Relaxed surfaces of Ti3Ca4O10 (Pbca)

Miller indices refer to the conventional cell with roughly a = 5.4 Å, b = 5.4 Å, c = 27.0 Å. A slab's termination, or an adsorbate's site, needn't be the most stable one. Unless it was free, the lattice is the bulk crystal's, which may come from another functional.

A (001) slab (16 Ca, 40 O and 12 Ti atoms), relaxed in r2SCAN:
68
Lattice="5.392 0 0 0 5.4535 0 0 0 39.9922" pbc="T T F"
O 3.057 0.139 7.534
O 5.031 2.866 7.534
Ca 2.791 2.45 7.748
Ca 5.297 5.177 7.748
O 1.097 1.121 9.139
O 1.599 3.847 9.139
Ti 0.001 2.661 9.383
Ti 2.695 5.388 9.383
O 3.795 1.637 9.703
O 4.293 4.364 9.703
O 0.399 2.622 11.339
O 2.297 5.349 11.339
Ca 5.362 0.231 11.383
Ca 2.726 2.958 11.383
O 3.823 1.572 12.949
O 4.265 4.299 12.949
Ti 2.687 0.038 13.238
Ti 0.009 2.764 13.238
O 1.128 1.129 13.534
O 1.568 3.856 13.534
O 3.09 0.09 15.147
Ca 2.672 2.528 15.13
O 4.999 2.816 15.147
Ca 0.024 5.255 15.13
O 1.136 1.134 16.779
O 1.56 3.861 16.779
Ti 2.692 0.05 17.084
Ti 0.004 2.777 17.084
O 3.83 1.568 17.327
O 4.258 4.295 17.327
Ca 0.039 0.224 18.784
Ca 2.657 2.951 18.784
O 0.347 2.621 18.979
O 2.349 5.347 18.979
O 3.043 2.621 21.013
O 5.045 5.347 21.013
Ca 2.735 0.224 21.208
Ca 5.353 2.951 21.208
O 1.134 1.568 22.665
O 1.562 4.295 22.665
Ti 5.388 0.05 22.908
Ti 2.7 2.777 22.908
O 3.832 1.134 23.213
O 4.256 3.861 23.213
O 0.394 0.09 24.845
O 2.302 2.816 24.845
Ca 5.368 2.528 24.862
Ca 2.72 5.255 24.862
O 3.824 1.129 26.458
O 4.264 3.856 26.458
Ti 5.383 0.038 26.754
Ti 2.705 2.764 26.754
O 1.127 1.572 27.043
O 1.569 4.299 27.043
Ca 2.666 0.231 28.609
Ca 0.03 2.958 28.609
O 3.095 2.622 28.653
O 4.993 5.349 28.653
O 1.099 1.637 30.289
O 1.597 4.364 30.289
Ti 2.697 2.661 30.609
Ti 5.391 5.388 30.609
O 3.793 1.121 30.853
O 4.295 3.847 30.853
Ca 0.095 2.45 32.245
Ca 2.601 5.177 32.245
O 0.361 0.139 32.458
O 2.335 2.866 32.458

A (010) slab (32 Ca, 80 O and 24 Ti atoms), relaxed in r2SCAN:
136
Lattice="5.392 0 0 0 27.0053 0 0 0 25.5199" pbc="T T F"
O 3.662 13.545 7.734
O 3.702 17.177 7.711
O 1.006 23.331 7.711
O 0.966 26.963 7.734
O 0.941 3.883 7.758
O 3.637 9.619 7.758
O 0.396 15.334 8.329
O 3.092 25.174 8.329
Ca 5.277 1.905 8.447
Ca 2.581 11.598 8.447
O 2.792 1.907 8.466
O 0.096 11.596 8.466
O 3.013 5.642 8.584
O 0.317 7.861 8.584
Ti 5.16 13.534 8.646
Ti 2.464 26.974 8.646
Ti 2.447 3.865 8.691
Ti 5.143 9.638 8.691
Ti 5.173 17.18 8.671
Ca 2.815 19.082 8.702
Ca 0.119 21.426 8.702
Ti 2.477 23.328 8.671
Ca 5.265 5.601 8.833
Ca 2.569 7.902 8.833
Ca 2.615 15.357 8.805
O 5.27 19.141 8.766
O 2.573 21.367 8.766
Ca 5.311 25.151 8.805
O 1.652 17.416 9.726
O 4.348 23.092 9.726
O 4.365 0.228 9.777
O 4.346 3.579 9.827
O 1.65 9.923 9.827
O 1.669 13.275 9.777
O 1.664 3.947 10.341
O 4.36 9.555 10.341
O 4.381 13.702 10.295
O 4.351 16.947 10.287
O 1.655 23.561 10.287
O 1.685 26.806 10.295
Ca 2.737 1.892 11.204
Ca 0.041 11.611 11.204
Ca 5.352 18.999 11.175
Ca 2.656 21.509 11.175
Ti 5.309 0.034 11.347
O 5.13 5.753 11.308
O 2.434 7.75 11.308
Ti 2.613 13.468 11.347
O 2.363 15.384 11.326
Ti 2.605 17.291 11.328
O 3.042 19.232 11.283
O 0.346 21.276 11.283
Ti 5.301 23.217 11.328
O 5.059 25.124 11.326
Ti 5.327 3.824 11.371
Ti 2.631 9.678 11.371
O 0.422 1.904 11.516
O 3.118 11.599 11.516
Ca 2.744 5.518 11.644
Ca 0.048 7.985 11.644
Ca 5.354 15.339 11.686
Ca 2.658 25.169 11.686
O 3.86 0.304 12.51
O 1.164 13.198 12.51
O 1.189 17.591 12.502
O 3.885 22.917 12.502
O 3.872 3.573 12.56
O 1.176 9.929 12.56
O 1.189 4.089 13.018
O 3.885 9.414 13.018
O 3.86 13.807 13.01
O 3.872 17.076 12.96
O 1.176 23.432 12.96
O 1.164 26.701 13.01
Ca 5.354 1.837 13.833
Ca 2.658 11.666 13.833
Ca 2.744 19.021 13.876
Ca 0.048 21.487 13.876
O 0.422 15.407 14.004
O 3.118 25.101 14.004
Ti 5.327 17.327 14.149
Ti 2.631 23.181 14.149
O 2.363 1.881 14.194
Ti 2.605 3.789 14.192
O 3.042 5.729 14.237
O 0.346 7.774 14.237
Ti 5.301 9.714 14.192
O 5.059 11.621 14.194
Ti 5.309 13.537 14.173
O 5.13 19.256 14.212
O 2.434 21.252 14.212
Ti 2.613 26.971 14.173
Ca 5.352 5.496 14.345
Ca 2.656 8.006 14.345
Ca 2.737 15.395 14.316
Ca 0.041 25.113 14.316
O 4.381 0.2 15.225
O 4.351 3.444 15.233
O 1.655 10.058 15.233
O 1.685 13.303 15.225
O 1.664 17.45 15.179
O 4.36 23.058 15.179
O 4.365 13.731 15.743
O 4.346 17.082 15.693
O 1.65 23.426 15.693
O 1.669 26.777 15.743
O 1.652 3.913 15.794
O 4.348 9.589 15.794
Ca 2.615 1.855 16.715
Ca 5.311 11.648 16.715
Ca 5.265 19.104 16.687
Ca 2.569 21.404 16.687
Ti 5.173 3.677 16.849
Ca 2.815 5.579 16.818
O 5.27 5.638 16.754
Ca 0.119 7.923 16.818
O 2.573 7.864 16.754
Ti 2.477 9.826 16.849
Ti 2.447 17.367 16.829
Ti 5.143 23.141 16.829
Ti 5.16 0.032 16.874
Ti 2.464 13.471 16.874
O 3.013 19.144 16.936
O 0.317 21.364 16.936
O 2.792 15.41 17.054
Ca 5.277 15.408 17.073
O 0.096 25.098 17.054
Ca 2.581 25.1 17.073
O 0.396 1.832 17.191
O 3.092 11.671 17.191
O 3.662 0.042 17.786
O 3.702 3.675 17.809
O 1.006 9.828 17.809
O 0.966 13.46 17.786
O 0.941 17.386 17.762
O 3.637 23.122 17.762
